Relaxed structures: P42/mnm RuIn3(001) on R-3c Al2O3(01-12)

1 cell of RuIn3(001) on 2 of Al2O3(01-12), with [010] along [20-2-1]; the film is strained by +3.2% and −4.2% in the plane and +0.9% along its normal. The learned potential PET-MAD placed the film on the substrate, for up to three pairs of terminations. DFT then relaxed up to 6 Å on each side of the interface, with the rest of the substrate held and the rest of the film rigid, and the same atoms of each slab alone.

The interface (40 Al, 42 In, 60 O and 14 Ru atoms), relaxed in r2SCAN+rVV10:
156
Lattice="4.7491 5.1145 0 -4.7491 5.1145 0 0 0 56" pbc="T T F"
O -0.766 3.574 6.585
O -1.608 6.132 6.584
O 3.141 6.132 6.584
O -0.766 8.689 6.585
Al -2.239 2.68 6.993
Al -0.135 5.237 6.992
Al 4.614 5.237 6.992
Al -2.239 7.795 6.993
O 0.93 1.597 7.498
O -3.304 4.154 7.498
O 1.445 4.154 7.498
O 0.93 6.712 7.498
Al 0.019 3.032 8.274
Al -2.392 5.589 8.273
Al 2.357 5.589 8.273
Al 0.019 8.146 8.274
O -1.639 2.291 8.723
O -0.735 4.849 8.724
O 4.014 4.849 8.724
O -1.639 7.406 8.723
O 0.736 3.118 10
O -3.111 5.676 9.999
O 1.638 5.676 9.999
O 0.736 8.232 10
Al -0.001 4.905 10.386
Al -2.373 7.463 10.385
Al 2.376 7.462 10.385
Al -0.001 10.02 10.386
O -0.92 1.233 11.093
O -1.454 3.791 11.093
O 3.295 3.791 11.093
O -0.92 6.348 11.093
Al 0 2.676 11.801
Al -2.375 5.233 11.801
Al 2.375 5.233 11.801
Al 0 7.79 11.801
O 1.647 1.909 12.157
O -4.022 4.466 12.157
O 0.727 4.466 12.157
O 1.647 7.023 12.157
O -0.727 2.763 13.502
O -1.647 5.32 13.502
O 3.102 5.32 13.502
O -0.727 7.878 13.502
Al 0 4.553 13.857
Al -2.374 7.11 13.857
Al 2.374 7.11 13.857
Al 0 9.668 13.857
O 1.454 3.438 14.565
O -3.829 5.995 14.565
O 0.92 5.995 14.565
O 1.454 8.553 14.565
Al 0 2.323 15.273
Al -2.374 4.881 15.273
Al 2.374 4.881 15.273
Al 0 7.438 15.273
O -0.727 4.114 15.628
O -1.647 6.671 15.628
O 3.102 6.671 15.628
O -0.727 9.228 15.628
O 0.727 2.411 16.974
O -3.102 4.968 16.974
O 1.647 4.968 16.974
O 0.727 7.525 16.974
Al 0 4.201 17.329
Al -2.374 6.758 17.329
Al 2.374 6.758 17.329
Al 0 9.315 17.329
O -1.453 3.081 18.025
O -0.919 5.646 18.011
O 3.827 5.64 18.029
O -1.457 8.198 18.03
Al 0.009 1.967 18.734
Al -2.369 4.526 18.74
Al 2.371 4.519 18.741
Al -0.01 7.078 18.735
O 0.726 3.755 19.13
O -3.115 6.304 19.129
O 1.636 6.311 19.122
O 0.734 8.865 19.117
O -0.749 2.028 20.409
O -1.65 4.604 20.395
O 3.117 4.596 20.415
O -0.727 7.125 20.414
Al -0.077 3.855 20.828
Al 2.355 6.416 20.82
Al 0.059 8.959 20.827
Al -2.365 6.28 20.867
O 1.453 2.666 21.587
O 0.936 5.25 21.601
O -3.825 5.265 21.648
O 1.439 7.813 21.617
Al -0.081 1.626 22.092
Al 2.417 4.154 22.094
Al -0.083 6.737 22.116
O -0.796 8.426 22.486
O -0.709 3.297 22.558
O -1.562 5.868 22.605
O 3.154 5.857 22.577
Al -2.354 4.137 22.677
In -0.449 9.011 24.566
In 2.052 6.273 24.715
In -0.24 3.702 24.916
In -2.727 6.334 25.104
Ru -2.799 3.711 25.234
Ru 2.168 3.842 25.97
In 3.249 5.754 27.571
In -1.324 7.393 27.694
In -2.524 4.09 27.8
In 0.437 3.961 28.006
In 1.111 1.3 29.594
Ru -1.197 2.403 29.612
In 1.132 6.661 29.646
Ru -1.175 5.574 29.654
In -2.698 3.997 31.335
In 0.304 3.978 31.343
In 3.569 5.566 31.547
In -1.198 7.519 31.55
In 1.184 1.429 33.3
Ru 2.069 4.002 33.298
In 1.187 6.544 33.296
Ru 0.299 9.087 33.3
In 3.567 5.564 35.049
In -1.195 7.52 35.051
In -2.694 3.997 35.262
In 0.308 3.979 35.256
In 1.187 1.439 36.97
Ru -1.198 2.41 36.974
Ru -1.187 5.558 36.974
In 1.184 6.538 36.974
In -2.698 3.997 38.683
In 0.304 3.978 38.691
In 3.569 5.566 38.896
In -1.198 7.519 38.898
In 1.184 1.429 40.648
Ru 2.069 4.002 40.647
In 1.187 6.544 40.644
Ru 0.299 9.087 40.648
In 3.567 5.564 42.397
In -1.195 7.52 42.399
In -2.694 3.997 42.61
In 0.308 3.979 42.605
In 1.192 1.422 44.34
Ru -1.189 2.382 44.291
Ru -1.19 5.569 44.273
In 1.176 6.558 44.337
In 0.347 3.993 45.92
In -2.651 3.965 46.005
In 3.575 5.623 46.267
In -1.2 7.51 46.259
Ru 0.311 9.116 47.842
Ru 1.928 3.981 47.945
In 1.03 6.56 48.22
In -3.133 6.305 48.269
In -0.518 3.336 48.937
In 3.572 5.466 49.505

The strained slab of P42/mnm RuIn3(001) alone (42 In and 14 Ru atoms), relaxed in r2SCAN+rVV10:
56
Lattice="4.7491 5.1145 0 -4.7491 5.1145 0 0 0 38.4" pbc="T T F"
In -0.301 8.975 6.789
Ru -2.535 3.861 6.921
In -0.011 3.857 7.098
In 2.111 6.378 7.118
In -2.637 6.457 7.126
Ru 2.319 3.862 8.151
In -2.392 3.861 9.537
In 3.356 5.582 9.793
In -1.383 7.263 9.795
In 0.515 3.866 10.167
In 1.055 1.16 11.636
Ru -1.26 2.305 11.654
Ru -1.26 5.422 11.654
In 1.055 6.566 11.656
In -2.77 3.872 13.363
In 0.233 3.854 13.371
In 3.498 5.441 13.575
In -1.269 7.394 13.578
In 1.112 1.304 15.328
Ru 1.998 3.877 15.326
In 1.115 6.42 15.324
Ru 0.228 8.962 15.328
In 3.495 5.44 17.077
In -1.266 7.395 17.079
In -2.766 3.872 17.29
In 0.237 3.854 17.284
In 1.116 1.314 18.998
Ru -1.269 2.286 19.002
Ru -1.258 5.433 19.002
In 1.112 6.413 19.002
In -2.77 3.872 20.711
In 0.233 3.854 20.72
In 3.498 5.441 20.924
In -1.269 7.394 20.927
In 1.112 1.304 22.676
Ru 1.998 3.877 22.675
In 1.115 6.42 22.672
Ru 0.228 8.962 22.677
In 3.495 5.44 24.425
In -1.266 7.395 24.427
In -2.766 3.872 24.638
In 0.237 3.854 24.633
Ru -1.26 2.258 26.319
Ru -1.261 5.444 26.301
In 1.12 1.298 26.368
In 1.104 6.434 26.365
In 0.276 3.868 27.948
In -2.722 3.841 28.033
In 3.504 5.498 28.295
In -1.271 7.385 28.288
Ru 0.24 8.991 29.87
Ru 1.856 3.857 29.973
In 0.959 6.435 30.248
In -3.205 6.18 30.297
In -0.589 3.211 30.965
In 3.501 5.341 31.534

The interface (40 Al, 42 In, 60 O and 14 Ru atoms), relaxed in r2SCAN+rVV10:
156
Lattice="4.7491 5.1145 0 -4.7491 5.1145 0 0 0 57.6" pbc="T T F"
O -0.766 3.574 7.135
O -1.608 6.132 7.133
O 3.141 6.132 7.133
O -0.766 8.689 7.135
Al -2.239 2.68 7.542
Al -0.135 5.237 7.542
Al 4.614 5.237 7.542
Al -2.239 7.795 7.542
O 0.93 1.597 8.048
O -3.304 4.154 8.048
O 1.445 4.154 8.048
O 0.93 6.712 8.048
Al 0.019 3.032 8.824
Al -2.392 5.589 8.823
Al 2.357 5.589 8.823
Al 0.019 8.146 8.824
O -1.639 2.291 9.272
O -0.735 4.849 9.273
O 4.014 4.849 9.273
O -1.639 7.406 9.272
O 0.736 3.118 10.55
O -3.111 5.676 10.549
O 1.638 5.676 10.549
O 0.736 8.232 10.55
Al -0.001 4.905 10.936
Al -2.373 7.463 10.935
Al 2.376 7.462 10.935
Al -0.001 10.02 10.936
O -0.92 1.233 11.643
O -1.454 3.791 11.643
O 3.295 3.791 11.643
O -0.92 6.348 11.643
Al 0 2.676 12.351
Al -2.375 5.233 12.351
Al 2.375 5.233 12.351
Al 0 7.79 12.351
O 1.647 1.909 12.706
O -4.022 4.466 12.706
O 0.727 4.466 12.706
O 1.647 7.023 12.706
O -0.727 2.763 14.052
O -1.647 5.32 14.052
O 3.102 5.32 14.052
O -0.727 7.878 14.052
Al 0 4.553 14.407
Al -2.374 7.11 14.407
Al 2.374 7.11 14.407
Al 0 9.668 14.407
O 1.454 3.438 15.115
O -3.829 5.995 15.115
O 0.92 5.995 15.115
O 1.454 8.553 15.115
Al 0 2.323 15.823
Al -2.374 4.881 15.823
Al 2.374 4.881 15.823
Al 0 7.438 15.823
O -0.727 4.114 16.178
O -1.647 6.671 16.178
O 3.102 6.671 16.178
O -0.727 9.228 16.178
O 0.727 2.411 17.523
O -3.102 4.968 17.523
O 1.647 4.968 17.523
O 0.727 7.525 17.523
Al 0 4.201 17.879
Al -2.374 6.758 17.879
Al 2.374 6.758 17.879
Al 0 9.315 17.879
O -1.455 3.085 18.576
O -0.919 5.643 18.575
O 3.828 5.642 18.575
O -1.455 8.201 18.58
Al -0.001 1.97 19.289
Al -2.376 4.524 19.288
Al 2.372 4.529 19.291
Al 0.001 7.083 19.291
O 0.728 3.765 19.674
O -3.104 6.319 19.658
O 1.642 6.317 19.676
O 0.731 8.871 19.674
O -0.726 2.025 20.958
O -1.645 4.6 20.965
O 3.097 4.6 20.968
O -0.722 7.136 20.968
Al 0.001 3.853 21.398
Al -2.377 6.394 21.362
Al 2.372 6.408 21.392
Al 0.001 8.959 21.394
O 1.458 2.729 22.119
O -3.808 5.277 22.108
O 0.931 5.287 22.189
O 1.443 7.829 22.167
Al -0.049 1.66 22.709
Al -2.283 4.18 22.726
Al 2.473 4.193 22.711
Al -0.096 6.78 22.746
O -0.77 3.326 23.064
O -1.637 5.903 23.104
O 3.163 5.88 23.102
O -0.771 8.444 23.085
In -2.867 6.337 25.063
In -0.954 1.143 25.338
In -2.155 3.814 26.299
In 2.664 3.671 26.428
Ru 1.644 6.287 26.797
Ru -0.872 6.319 26.881
In 0.296 4.494 28.41
In 0.347 8.076 28.45
In -2.87 6.297 28.667
In 3.514 6.308 28.713
Ru 0.328 2.745 30.409
In 2.698 3.749 30.433
In -2.041 3.762 30.437
Ru 0.329 9.86 30.417
In -2.92 6.297 32.124
In 3.575 6.316 32.115
In 0.327 4.723 32.331
In 0.345 7.885 32.328
In -2.041 3.748 34.08
In 2.711 3.749 34.076
Ru -1.155 6.321 34.079
Ru 1.824 6.291 34.081
In 0.329 4.724 35.831
In 0.342 7.883 35.829
In -2.916 6.298 36.037
In 3.58 6.316 36.042
Ru 0.338 2.762 37.754
In 2.708 3.742 37.755
In -2.037 3.758 37.75
Ru 0.327 9.844 37.754
In -2.92 6.297 39.472
In 3.575 6.316 39.463
In 0.327 4.723 39.679
In 0.345 7.885 39.676
In -2.041 3.748 41.428
In 2.711 3.749 41.424
Ru -1.155 6.321 41.427
Ru 1.824 6.291 41.429
In 0.329 4.724 43.179
In 0.342 7.883 43.177
In -2.916 6.298 43.385
In 3.58 6.316 43.391
Ru 0.333 2.759 45.075
In 2.709 3.746 45.08
In -2.04 3.75 45.083
Ru 0.335 9.849 45.077
In -2.893 6.3 46.791
In 3.562 6.305 46.79
In 0.334 4.625 47.001
In 0.335 7.987 47.004
Ru -1.059 6.305 48.643
Ru 1.731 6.306 48.643
In -2.04 3.747 48.894
In 2.706 3.746 48.887
In -1.092 1.183 50.386
In -2.983 6.303 50.383

The strained slab of P42/mnm RuIn3(001) alone (42 In and 14 Ru atoms), relaxed in r2SCAN+rVV10:
56
Lattice="4.7491 5.1145 0 -4.7491 5.1145 0 0 0 38.4" pbc="T T F"
In -2.999 6.391 6.46
In 3.508 6.392 6.458
In -2.118 3.834 8.06
In 2.63 3.835 8.058
Ru -1.128 6.392 8.285
Ru 1.639 6.392 8.285
In 0.257 4.71 9.917
In 0.254 8.075 9.916
In -2.986 6.395 10.134
In 3.497 6.389 10.134
Ru 0.255 2.851 11.864
In -2.118 3.838 11.873
In 2.631 3.832 11.888
Ru 0.255 9.933 11.864
In -2.998 6.383 13.571
In 3.498 6.402 13.563
In 0.249 4.809 13.778
In 0.267 7.971 13.775
In -2.118 3.834 15.528
In 2.634 3.835 15.524
Ru -1.233 6.407 15.526
Ru 1.746 6.378 15.528
In 0.252 4.81 17.279
In 0.265 7.97 17.277
In -2.994 6.384 17.484
In 3.502 6.402 17.49
Ru 0.26 2.849 19.202
In -2.115 3.844 19.198
In 2.631 3.828 19.202
Ru 0.249 9.93 19.202
In -2.998 6.383 20.919
In 3.498 6.402 20.911
In 0.249 4.809 21.127
In 0.267 7.971 21.124
In -2.118 3.834 22.876
In 2.634 3.835 22.872
Ru -1.233 6.407 22.875
Ru 1.746 6.378 22.877
In 0.252 4.81 24.627
In 0.265 7.97 24.625
In -2.994 6.384 24.833
In 3.502 6.402 24.838
Ru 0.255 2.845 26.523
In -2.117 3.836 26.53
In 2.631 3.832 26.528
Ru 0.257 9.935 26.524
In -2.97 6.386 28.239
In 3.484 6.391 28.237
In 0.256 4.711 28.448
In 0.257 8.073 28.452
Ru -1.136 6.392 30.091
Ru 1.653 6.392 30.091
In -2.117 3.833 30.342
In 2.629 3.833 30.335
In -1.17 1.269 31.833
In -3.06 6.389 31.831
